Relaxed structures: CuCd4As3

In CuCd4As3, every Cd atom was replaced by Mg or Sn. Each began in the structure of CuCd4As3, and the atoms and the lattice relaxed within its symmetry.

CuSn4As3 (P-6m2), held on the lattice of CuCd4As3, relaxed in PBEsol (Quantum ESPRESSO):
{"group": "P-6m2", "cell": {"a": 4.706, "c": 8.794}, "sites": [["As", "1d", "1/3", "2/3", 0.5], ["As", "2i", "2/3", "1/3", 0.2257], ["Cu", "1f", "2/3", "1/3", 0.5], ["Sn", "1a", 0, 0, 0], ["Sn", "1b", 0, 0, 0.5], ["Sn", "2h", "1/3", "2/3", 0.1778]]}
